Relaxed structures from a DFT study of NH3 adsorbed on bare tetragonal W2N(001), of the β-Mo2N type

They can include metastable forms and reference structures, such as a clean host or a free molecule. Learned potentials proposed many of the starting structures, and made any amorphous part.

A slab (H3N33W64), relaxed in r2SCAN+rVV10 with the first 48 atoms held:
100
Lattice="12.1025 0 0 0 12.1025 0 0 0 23" pbc="T T F"
W 3.026 0 5
W 9.077 0 5
W 0 3.026 5
W 6.051 3.026 5
W 3.026 6.051 5
W 9.077 6.051 5
W 0 9.077 5
W 6.051 9.077 5
N 4.538 1.513 5.143
N 10.59 1.513 5.143
N 1.513 4.538 5.143
N 7.564 4.538 5.143
N 4.538 7.564 5.143
N 10.59 7.564 5.143
N 1.513 10.59 5.143
N 7.564 10.59 5.143
W 0 0 5.286
W 6.051 0 5.286
W 3.026 3.026 5.286
W 9.077 3.026 5.286
W 0 6.051 5.286
W 6.051 6.051 5.286
W 3.026 9.077 5.286
W 9.077 9.077 5.286
W 1.513 1.513 6.96
W 7.564 1.513 6.96
W 4.538 4.538 6.96
W 10.59 4.538 6.96
W 1.513 7.564 6.96
W 7.564 7.564 6.96
W 4.538 10.59 6.96
W 10.59 10.59 6.96
N 3.026 0 7.103
N 9.077 0 7.103
N 0 3.026 7.103
N 6.051 3.026 7.103
N 3.026 6.051 7.103
N 9.077 6.051 7.103
N 0 9.077 7.103
N 6.051 9.077 7.103
W 4.538 1.513 7.246
W 10.59 1.513 7.246
W 1.513 4.538 7.246
W 7.564 4.538 7.246
W 4.538 7.564 7.246
W 10.59 7.564 7.246
W 1.513 10.59 7.246
W 7.564 10.59 7.246
N 4.539 10.591 9.027
W 0.005 0.004 9.138
N 1.515 1.51 9.08
N 7.555 1.504 9.077
W 3.022 3.021 9.14
N 4.539 4.539 9.073
N 10.588 4.537 9.081
W 0.006 6.057 9.149
W 6.056 6.056 9.138
N 1.521 7.572 9.079
N 7.561 7.567 9.08
W 3.044 9.095 9.139
W 9.072 9.073 9.14
N 10.59 10.59 9.073
W 6.037 12.088 9.128
W 9.069 3.017 9.15
W 9.08 0.003 9.341
W -0.001 3.028 9.345
W 6.054 3.028 9.341
W 3.021 6.048 9.341
W 9.079 6.05 9.345
W 12.099 9.073 9.341
W 6.038 9.089 9.358
W 3.039 12.088 9.358
W 4.555 1.529 10.983
W 10.599 1.509 10.982
W 1.514 4.532 10.983
W 7.56 4.548 10.982
W 4.524 7.54 10.982
W 10.583 7.565 10.982
W 1.489 10.576 10.983
W 7.579 10.607 10.982
W 1.528 1.502 11.087
W 7.6 1.549 11.086
W 4.537 4.535 11.079
W 10.59 4.539 11.084
W 1.485 7.536 11.086
W 7.554 7.58 11.088
W 4.533 10.581 11.132
W 10.588 10.589 11.079
N 6.064 0.014 11.298
N 12.1 0.001 11.344
N 3.025 3.028 11.348
N 6.051 6.048 11.344
N 3.009 9.062 11.318
N 9.08 9.078 11.347
N 9.093 3.042 11.371
N 12.091 6.04 11.369
N 4.578 10.58 13.374
H 5.059 9.761 13.736
H 5.074 11.404 13.707
H 3.643 10.599 13.769

A slab (H3N33W64), relaxed in rev-vdW-DF2 with the first 48 atoms held:
100
Lattice="12.1522 0 0 0 12.1522 0 0 0 23.0943" pbc="T T F"
W 3.038 0 5.02
W 9.114 0 5.02
W 0 3.038 5.02
W 6.076 3.038 5.02
W 3.038 6.076 5.02
W 9.114 6.076 5.02
W 0 9.114 5.02
W 6.076 9.114 5.02
N 4.557 1.519 5.164
N 10.633 1.519 5.164
N 1.519 4.557 5.164
N 7.595 4.557 5.164
N 4.557 7.595 5.164
N 10.633 7.595 5.164
N 1.519 10.633 5.164
N 7.595 10.633 5.164
W 0 0 5.308
W 6.076 0 5.308
W 3.038 3.038 5.308
W 9.114 3.038 5.308
W 0 6.076 5.308
W 6.076 6.076 5.308
W 3.038 9.114 5.308
W 9.114 9.114 5.308
W 1.519 1.519 6.989
W 7.595 1.519 6.989
W 4.557 4.557 6.989
W 10.633 4.557 6.989
W 1.519 7.595 6.989
W 7.595 7.595 6.989
W 4.557 10.633 6.989
W 10.633 10.633 6.989
N 3.038 0 7.132
N 9.114 0 7.132
N 0 3.038 7.132
N 6.076 3.038 7.132
N 3.038 6.076 7.132
N 9.114 6.076 7.132
N 0 9.114 7.132
N 6.076 9.114 7.132
W 4.557 1.519 7.276
W 10.633 1.519 7.276
W 1.519 4.557 7.276
W 7.595 4.557 7.276
W 4.557 7.595 7.276
W 10.633 7.595 7.276
W 1.519 10.633 7.276
W 7.595 10.633 7.276
N 1.519 1.519 9.07
N 7.595 1.519 9.116
N 4.551 4.551 9.12
N 10.636 4.554 9.123
N 1.519 7.595 9.116
N 7.594 7.594 9.122
N 4.554 10.636 9.123
N 10.639 10.639 9.12
W 0.014 0.015 9.178
W 3.025 3.026 9.174
W 9.118 3.042 9.179
W 6.07 6.07 9.188
W 12.149 6.072 9.18
W 3.041 9.118 9.178
W 9.12 9.12 9.187
W 6.072 12.149 9.179
W 3.025 0.013 9.401
W 0.012 3.026 9.4
W 6.078 3.041 9.385
W 3.041 6.078 9.385
W 9.113 6.077 9.388
W 6.077 9.113 9.388
W 12.149 9.111 9.384
W 9.111 12.149 9.384
W 4.574 1.531 11.043
W 10.613 1.506 11.043
W 1.532 4.573 11.043
W 7.603 4.555 11.044
W 4.555 7.602 11.044
W 10.634 7.588 11.044
W 1.507 10.612 11.043
W 7.589 10.633 11.044
W 7.593 1.518 11.133
W 10.645 4.548 11.142
W 4.585 4.585 11.14
W 1.519 7.595 11.133
W 7.596 7.595 11.137
W 4.548 10.645 11.141
W 10.61 10.609 11.139
W 1.515 1.519 11.185
N 3.052 3.05 11.35
N 6.079 -0.001 11.389
N 9.111 3.038 11.386
N 0 6.079 11.388
N 6.088 6.088 11.407
N 3.039 9.111 11.386
N 9.105 9.105 11.406
N 12.14 12.139 11.358
N 1.512 1.552 13.432
H 1.509 0.603 13.822
H 2.353 2.03 13.777
H 0.694 2.051 13.798

A slab (H3N33W64), relaxed in vdW-DF2 with the first 48 atoms held:
100
Lattice="12.4571 0 0 0 12.4571 0 0 0 23.6739" pbc="T T F"
W 3.115 0 5.146
W 9.343 0 5.146
W 0 3.115 5.146
W 6.228 3.115 5.146
W 3.115 6.228 5.146
W 9.343 6.228 5.146
W 0 9.343 5.146
W 6.228 9.343 5.146
N 4.671 1.557 5.294
N 10.9 1.557 5.294
N 1.557 4.671 5.294
N 7.786 4.671 5.294
N 4.671 7.786 5.294
N 10.9 7.786 5.294
N 1.557 10.9 5.294
N 7.786 10.9 5.294
W 0 0 5.441
W 6.228 0 5.441
W 3.115 3.115 5.441
W 9.343 3.115 5.441
W 0 6.228 5.441
W 6.228 6.228 5.441
W 3.115 9.343 5.441
W 9.343 9.343 5.441
W 1.557 1.557 7.164
W 7.786 1.557 7.164
W 4.671 4.671 7.164
W 10.9 4.671 7.164
W 1.557 7.786 7.164
W 7.786 7.786 7.164
W 4.671 10.9 7.164
W 10.9 10.9 7.164
N 3.115 0 7.311
N 9.343 0 7.311
N 0 3.115 7.311
N 6.228 3.115 7.311
N 3.115 6.228 7.311
N 9.343 6.228 7.311
N 0 9.343 7.311
N 6.228 9.343 7.311
W 4.671 1.557 7.458
W 10.9 1.557 7.458
W 1.557 4.671 7.458
W 7.786 4.671 7.458
W 4.671 7.786 7.458
W 10.9 7.786 7.458
W 1.557 10.9 7.458
W 7.786 10.9 7.458
N 1.54 1.54 9.333
W 12.45 6.219 9.335
W 12.448 12.448 9.299
W 6.219 12.45 9.335
N 7.776 1.545 9.358
W 3.101 3.101 9.438
W 9.345 3.123 9.415
N 4.666 4.666 9.365
N 10.904 4.669 9.364
W 6.232 6.232 9.363
N 1.545 7.776 9.358
N 7.782 7.782 9.361
W 3.123 9.345 9.416
W 9.349 9.349 9.421
N 4.669 10.904 9.364
N 10.905 10.906 9.36
W 3.122 0.043 9.693
W 0.043 3.122 9.693
W 6.245 3.127 9.672
W 3.126 6.245 9.672
W 9.355 6.242 9.68
W 12.456 9.338 9.677
W 6.242 9.355 9.68
W 9.338 12.456 9.677
W 4.77 1.506 11.335
W 10.961 1.48 11.311
W 7.732 4.734 11.33
W 1.506 4.77 11.336
W 4.734 7.732 11.33
W 10.97 7.72 11.335
W 1.48 10.961 11.311
W 7.72 10.97 11.335
W 7.9 1.666 11.438
W 4.639 4.639 11.438
W 10.831 4.577 11.445
W 1.666 7.899 11.438
W 7.862 7.862 11.439
W 4.577 10.831 11.446
W 10.792 10.792 11.444
N 0.012 0.013 11.524
W 1.688 1.687 11.486
N 6.247 0.01 11.573
N 0.009 6.247 11.573
N 6.247 6.247 11.629
N 3.175 3.175 11.728
N 9.358 3.13 11.752
N 9.328 9.328 11.753
N 3.129 9.358 11.752
N 1.591 1.585 13.795
H 0.867 0.924 14.083
H 2.473 1.27 14.201
H 1.362 2.49 14.207

A slab (H3N33W64), relaxed in RPBE with the first 48 atoms held:
100
Lattice="12.2417 0 0 0 12.2417 0 0 0 23.2645" pbc="T T F"
W 3.061 0 5.057
W 9.181 0 5.057
W 0 3.061 5.057
W 6.121 3.061 5.057
W 3.061 6.121 5.057
W 9.181 6.121 5.057
W 0 9.181 5.057
W 6.121 9.181 5.057
N 4.59 1.53 5.202
N 10.712 1.53 5.202
N 1.53 4.59 5.202
N 7.651 4.59 5.202
N 4.59 7.651 5.202
N 10.712 7.651 5.202
N 1.53 10.712 5.202
N 7.651 10.712 5.202
W 0 0 5.347
W 6.121 0 5.347
W 3.061 3.061 5.347
W 9.181 3.061 5.347
W 0 6.121 5.347
W 6.121 6.121 5.347
W 3.061 9.181 5.347
W 9.181 9.181 5.347
W 1.53 1.53 7.04
W 7.651 1.53 7.04
W 4.59 4.59 7.04
W 10.712 4.59 7.04
W 1.53 7.651 7.04
W 7.651 7.651 7.04
W 4.59 10.712 7.04
W 10.712 10.712 7.04
N 3.061 0 7.185
N 9.181 0 7.185
N 0 3.061 7.185
N 6.121 3.061 7.185
N 3.061 6.121 7.185
N 9.181 6.121 7.185
N 0 9.181 7.185
N 6.121 9.181 7.185
W 4.59 1.53 7.329
W 10.712 1.53 7.329
W 1.53 4.59 7.329
W 7.651 4.59 7.329
W 4.59 7.651 7.329
W 10.712 7.651 7.329
W 1.53 10.712 7.329
W 7.651 10.712 7.329
N 1.53 1.53 9.144
N 7.651 1.53 9.185
N 4.585 4.584 9.188
N 10.714 4.588 9.192
N 1.53 7.651 9.185
N 7.65 7.65 9.192
N 4.588 10.714 9.192
N 10.717 10.717 9.189
W 0.016 0.017 9.26
W 3.046 3.047 9.255
W 9.185 3.065 9.259
W 6.115 6.115 9.266
W 12.238 6.117 9.26
W 3.065 9.185 9.258
W 9.186 9.186 9.266
W 6.117 12.238 9.26
W 3.047 0.013 9.477
W 0.013 3.047 9.477
W 6.125 3.065 9.457
W 3.065 6.124 9.457
W 9.181 6.122 9.462
W 6.122 9.181 9.462
W 12.237 9.177 9.457
W 9.177 12.237 9.457
W 4.607 1.544 11.12
W 10.69 1.517 11.12
W 1.544 4.606 11.12
W 7.66 4.587 11.121
W 10.713 7.645 11.121
W 4.587 7.66 11.121
W 1.518 10.689 11.12
W 7.645 10.713 11.121
W 7.649 1.529 11.21
W 4.624 4.624 11.215
W 10.726 4.58 11.219
W 1.529 7.649 11.21
W 7.651 7.651 11.215
W 4.58 10.725 11.218
W 10.685 10.685 11.214
W 1.527 1.528 11.272
N 6.124 -0.001 11.498
N 3.078 3.077 11.453
N 9.178 3.061 11.495
N 0 6.124 11.497
N 6.134 6.134 11.515
N 3.061 9.178 11.495
N 9.171 9.171 11.513
N 12.226 12.225 11.463
N 1.536 1.554 13.565
H 0.671 1.947 13.943
H 2.312 2.129 13.906
H 1.654 0.616 13.956
